Relaxed structures: P63/mmc ScAl3C3(0001) on P63mc ZnO(0001)B

4 cells of ScAl3C3(0001) on 4 of ZnO(0001)B, with [2-1-10] along [11-20]; the film is strained by −3.3% and −3.3% in the plane and +1.5% along its normal. The learned potential PET-MAD placed the film on the substrate, for up to three pairs of terminations. DFT then relaxed up to 6 Å on each side of the interface, with the rest of the substrate held and the rest of the film rigid, and the same atoms of each slab alone.

The interface (36 Al, 36 C, 36 O, 12 Sc and 36 Zn atoms), relaxed in r2SCAN+rVV10:
156
Lattice="6.4641 0 0 3.232 5.5981 0 0 0 61.44" pbc="T T F"
Zn 3.262 1.895 6.896
Zn 6.437 1.898 6.901
Zn 4.85 4.635 6.901
O 1.617 0.942 7.155
O 4.85 0.963 7.168
O 3.241 3.739 7.168
O 6.46 3.741 7.172
Zn 4.848 0.887 9.103
Zn 3.189 3.76 9.106
Zn 6.507 3.761 9.109
Zn 1.617 0.937 9.24
O 3.239 1.874 9.782
O 6.459 1.873 9.782
O 4.848 4.663 9.783
O 8.081 4.67 9.821
Zn 3.232 1.866 11.757
Zn 6.464 1.866 11.757
Zn 4.848 4.665 11.757
Zn 8.08 4.665 11.757
O 1.616 0.933 12.383
O 4.848 0.933 12.383
O 3.232 3.732 12.383
O 6.464 3.732 12.383
Zn 1.616 0.933 14.358
Zn 4.848 0.933 14.358
Zn 3.232 3.732 14.358
Zn 6.464 3.732 14.358
O 3.232 1.866 14.984
O 6.464 1.866 14.984
O 4.848 4.665 14.984
O 8.08 4.665 14.984
Zn 3.232 1.866 16.959
Zn 6.464 1.866 16.959
Zn 4.848 4.665 16.959
Zn 8.08 4.665 16.959
O 1.616 0.933 17.585
O 4.848 0.933 17.585
O 3.232 3.732 17.585
O 6.464 3.732 17.585
Zn 1.616 0.933 19.56
Zn 4.848 0.933 19.56
Zn 3.232 3.732 19.56
Zn 6.464 3.732 19.56
O 3.232 1.866 20.186
O 6.464 1.866 20.186
O 4.848 4.665 20.186
O 8.08 4.665 20.186
Zn 3.232 1.866 22.161
Zn 6.464 1.866 22.161
Zn 4.848 4.665 22.161
Zn 8.08 4.665 22.161
O 1.616 0.933 22.786
O 4.848 0.933 22.786
O 3.232 3.732 22.786
O 6.464 3.732 22.786
Zn 1.625 0.886 24.728
Zn 4.844 0.886 24.728
Zn 3.235 3.768 24.762
Zn 6.466 3.765 24.751
O 3.234 1.87 25.301
O 6.466 1.863 25.262
O 4.856 4.658 25.508
O 8.078 4.657 25.505
Zn 3.237 1.812 27.21
Zn 6.471 1.822 27.165
Zn 4.908 4.729 27.497
Zn 8.03 4.727 27.493
O 1.608 1.038 27.969
O 4.868 1.036 27.966
O 6.469 3.584 28.14
O 3.235 3.637 28.166
Sc 1.633 2.601 29.6
Sc 4.846 2.6 29.594
Zn 3.236 5.297 30.006
C 3.239 1.693 30.839
C 6.471 1.653 30.895
C 4.803 4.388 31.051
C 8.142 4.387 31.073
Al 1.736 0.674 31.613
Al 4.744 0.68 31.614
Al 6.467 3.592 31.623
Al 3.246 3.425 31.774
Al 6.473 1.636 33.594
Al 4.85 4.434 33.632
Al 8.097 4.434 33.602
C 1.629 0.706 33.683
C 4.854 0.706 33.684
C 6.473 3.503 33.68
Al 3.241 1.624 33.829
C 3.242 3.484 33.762
Al 1.625 0.696 35.735
Al 4.857 0.696 35.735
Al 3.241 3.495 35.735
Al 6.473 3.495 35.735
C 3.241 1.63 36.473
C 6.473 1.63 36.473
C 4.857 4.429 36.473
C 8.089 4.429 36.473
Sc 1.625 2.562 37.938
Sc 4.857 2.562 37.938
Sc 3.241 5.361 37.938
Sc 6.473 5.361 37.938
C 1.625 0.697 39.4
C 4.857 0.697 39.4
C 3.241 3.497 39.4
C 6.473 3.497 39.4
Al 3.242 1.63 40.139
Al 6.474 1.63 40.139
Al 4.858 4.429 40.139
Al 8.09 4.429 40.139
Al 1.625 0.695 42.172
Al 4.857 0.695 42.172
C 3.241 1.629 42.172
C 6.473 1.629 42.172
Al 3.241 3.494 42.172
Al 6.473 3.494 42.172
C 4.857 4.428 42.172
C 8.089 4.428 42.172
Al 3.242 1.63 44.205
Al 6.474 1.63 44.205
Al 4.858 4.429 44.205
Al 8.09 4.429 44.205
C 1.625 0.696 44.942
C 4.857 0.696 44.942
C 3.241 3.495 44.942
C 6.473 3.495 44.942
Sc 1.626 2.563 46.406
Sc 4.858 2.563 46.406
Sc 3.242 5.362 46.406
Sc 6.474 5.362 46.406
C 3.241 1.629 47.87
C 6.473 1.629 47.87
C 4.857 4.428 47.87
C 8.089 4.428 47.87
Al 1.624 0.697 48.61
Al 4.856 0.697 48.61
Al 3.24 3.496 48.61
Al 6.472 3.496 48.61
C 1.623 0.688 50.596
C 4.855 0.688 50.596
Al 4.857 4.416 50.606
Al 8.089 4.416 50.606
C 3.24 3.506 50.693
C 6.473 3.506 50.693
Al 3.239 1.641 50.751
Al 6.471 1.641 50.751
Al 1.623 0.717 52.574
Al 4.855 0.717 52.574
Al 3.24 3.428 52.873
Al 6.472 3.428 52.873
C 3.239 1.53 53.189
C 6.471 1.53 53.189
C 4.856 4.522 53.56
C 8.088 4.522 53.56
Sc 3.238 5.569 54.569
Sc 6.47 5.569 54.569

The strained slab of P63/mmc ScAl3C3(0001) alone (36 Al, 36 C and 12 Sc atoms), relaxed in r2SCAN+rVV10:
84
Lattice="6.4641 0 0 3.232 5.5981 0 0 0 38.4" pbc="T T F"
Sc 1.626 2.654 6.778
Sc 4.858 2.805 6.909
C 3.242 1.728 7.874
C 6.474 1.728 7.874
C 8.09 4.378 7.934
C 4.858 4.353 8.317
Al 4.858 0.614 8.54
Al 1.626 0.653 8.588
Al 3.156 3.585 8.803
Al 6.56 3.585 8.803
Al 4.858 4.436 10.555
C 1.626 0.713 10.725
C 4.859 0.712 10.695
Al 3.24 1.638 10.759
Al 6.477 1.638 10.759
C 3.231 3.505 10.805
C 6.486 3.505 10.805
Al 8.09 4.454 10.876
Al 1.626 0.71 12.796
Al 4.858 0.71 12.796
Al 3.242 3.509 12.796
Al 6.474 3.509 12.796
C 3.243 1.644 13.534
C 6.475 1.644 13.534
C 4.859 4.443 13.534
C 8.091 4.443 13.534
Sc 1.626 2.576 14.998
Sc 4.858 2.576 14.998
Sc 3.242 5.375 14.998
Sc 6.474 5.375 14.998
C 1.627 0.711 16.461
C 4.859 0.711 16.461
C 3.243 3.51 16.461
C 6.475 3.51 16.461
Al 3.243 1.644 17.199
Al 6.475 1.644 17.199
Al 4.859 4.443 17.199
Al 8.091 4.443 17.199
Al 1.627 0.709 19.233
Al 4.859 0.709 19.233
C 3.243 1.643 19.232
C 6.475 1.643 19.232
Al 3.243 3.508 19.233
Al 6.475 3.508 19.233
C 4.859 4.442 19.232
C 8.091 4.442 19.232
Al 3.243 1.644 21.266
Al 6.475 1.644 21.266
Al 4.859 4.443 21.266
Al 8.091 4.443 21.266
C 1.626 0.71 22.002
C 4.858 0.71 22.002
C 3.242 3.509 22.002
C 6.474 3.509 22.002
Sc 1.627 2.577 23.467
Sc 4.859 2.577 23.467
Sc 3.243 5.376 23.467
Sc 6.475 5.376 23.467
C 3.242 1.643 24.93
C 6.474 1.643 24.93
C 4.858 4.442 24.93
C 8.09 4.442 24.93
Al 1.625 0.711 25.671
Al 4.857 0.711 25.671
Al 3.241 3.51 25.671
Al 6.473 3.51 25.671
C 1.624 0.701 27.656
C 4.856 0.701 27.656
Al 4.858 4.43 27.667
Al 8.09 4.43 27.667
Al 3.24 1.655 27.812
Al 6.472 1.655 27.812
C 3.242 3.52 27.753
C 6.474 3.52 27.753
Al 1.625 0.731 29.634
Al 4.857 0.731 29.634
Al 3.241 3.442 29.934
Al 6.473 3.442 29.934
C 3.24 1.544 30.25
C 6.472 1.544 30.25
C 4.857 4.536 30.62
C 8.089 4.536 30.62
Sc 3.239 5.583 31.63
Sc 6.471 5.583 31.63

The interface (36 Al, 36 C, 36 O, 12 Sc and 36 Zn atoms), relaxed in r2SCAN+rVV10:
156
Lattice="6.4641 0 0 3.232 5.5981 0 0 0 64" pbc="T T F"
O 6.467 0.006 7.569
Zn 1.461 0.849 8.597
Zn 5.008 0.848 8.595
Zn 3.236 3.92 8.593
O 3.234 1.876 9.028
Zn 6.466 3.741 9.232
O 6.464 1.903 9.488
O 4.874 4.66 9.493
O 8.056 4.659 9.491
Zn 3.234 1.869 11.107
Zn 6.466 1.839 11.438
Zn 4.822 4.685 11.442
Zn 8.108 4.684 11.44
O 1.668 0.968 11.973
O 4.8 0.967 11.972
O 3.234 3.676 11.973
O 6.465 3.735 12.009
Zn 1.616 0.933 13.953
Zn 4.848 0.933 13.953
Zn 3.232 3.732 13.953
Zn 6.464 3.732 13.953
O 3.232 1.866 14.578
O 6.464 1.866 14.578
O 4.848 4.665 14.578
O 8.08 4.665 14.578
Zn 3.232 1.866 16.554
Zn 6.464 1.866 16.554
Zn 4.848 4.665 16.554
Zn 8.08 4.665 16.554
O 1.616 0.933 17.179
O 4.848 0.933 17.179
O 3.232 3.732 17.179
O 6.464 3.732 17.179
Zn 1.616 0.933 19.155
Zn 4.848 0.933 19.155
Zn 3.232 3.732 19.155
Zn 6.464 3.732 19.155
O 3.232 1.866 19.78
O 6.464 1.866 19.78
O 4.848 4.665 19.78
O 8.08 4.665 19.78
Zn 3.232 1.866 21.756
Zn 6.464 1.866 21.756
Zn 4.848 4.665 21.756
Zn 8.08 4.665 21.756
O 1.616 0.933 22.381
O 4.848 0.933 22.381
O 3.232 3.732 22.381
O 6.464 3.732 22.381
Zn 1.616 0.933 24.357
Zn 4.848 0.933 24.357
Zn 3.232 3.732 24.357
Zn 6.464 3.732 24.357
O 3.232 1.866 24.982
O 6.464 1.866 24.982
O 4.848 4.665 24.982
O 8.08 4.665 24.982
Zn 4.849 4.654 26.942
Zn 8.082 4.726 26.911
Zn 3.244 1.853 26.972
Zn 6.455 1.853 26.972
O 3.212 3.74 27.495
O 6.487 3.74 27.495
O 1.617 0.921 27.604
O 4.849 0.949 27.684
Zn 2.993 3.921 29.424
Zn 6.708 3.921 29.424
Zn 1.618 0.767 29.552
Zn 4.849 0.585 29.692
O 4.85 4.47 30.013
O 3.164 2.005 30.215
O 6.538 2.005 30.215
Sc 4.852 2.824 31.458
Sc 1.62 2.574 31.682
C 4.852 0.974 32.747
C 3.236 3.658 32.972
C 6.465 3.657 32.972
C 1.62 1.025 33.186
Al 8.082 4.765 33.419
Al 4.852 4.723 33.455
Al 3.342 1.757 33.636
Al 6.363 1.759 33.636
Al 1.618 0.932 35.402
Al 3.236 3.736 35.364
Al 6.464 3.736 35.365
C 4.85 4.66 35.64
C 8.082 4.653 35.615
Al 4.85 0.908 35.726
C 3.248 1.864 35.668
C 6.452 1.864 35.668
Al 3.235 1.853 37.657
Al 6.467 1.853 37.657
Al 4.851 4.652 37.657
Al 8.083 4.652 37.657
C 1.619 0.919 38.395
C 4.852 0.919 38.395
C 3.236 3.718 38.395
C 6.468 3.718 38.395
Sc 1.619 2.786 39.859
Sc 4.851 2.786 39.859
Sc 3.235 5.585 39.859
Sc 6.467 5.585 39.859
C 3.235 1.852 41.322
C 6.467 1.852 41.322
C 4.851 4.651 41.322
C 8.083 4.651 41.322
Al 1.62 0.92 42.06
Al 4.852 0.92 42.06
Al 3.236 3.719 42.06
Al 6.468 3.719 42.06
C 1.619 0.92 44.093
C 4.851 0.92 44.093
Al 3.235 1.854 44.094
Al 6.468 1.854 44.094
C 3.235 3.72 44.093
C 6.467 3.72 44.093
Al 4.851 4.653 44.094
Al 8.084 4.653 44.094
Al 1.62 0.919 46.127
Al 4.852 0.919 46.127
Al 3.236 3.718 46.127
Al 6.468 3.718 46.127
C 3.235 1.853 46.863
C 6.467 1.853 46.863
C 4.851 4.652 46.863
C 8.083 4.652 46.863
Sc 1.62 2.785 48.328
Sc 4.852 2.785 48.328
Sc 3.236 5.584 48.328
Sc 6.468 5.584 48.328
C 1.619 0.92 49.791
C 4.851 0.92 49.791
C 3.235 3.719 49.791
C 6.467 3.719 49.791
Al 3.234 1.852 50.532
Al 6.466 1.852 50.532
Al 4.85 4.652 50.532
Al 8.082 4.652 50.532
Al 1.619 0.932 52.528
Al 4.851 0.932 52.528
C 4.849 4.661 52.517
C 8.081 4.661 52.517
C 3.235 1.842 52.614
C 6.467 1.842 52.614
Al 3.233 3.708 52.673
Al 6.465 3.708 52.673
Al 4.849 4.631 54.495
Al 8.082 4.631 54.495
Al 3.234 1.921 54.795
Al 6.466 1.921 54.795
C 3.233 3.818 55.111
C 6.465 3.818 55.111
C 1.618 0.826 55.481
C 4.85 0.826 55.481
Sc 3.232 5.377 56.491
Sc 6.464 5.377 56.491
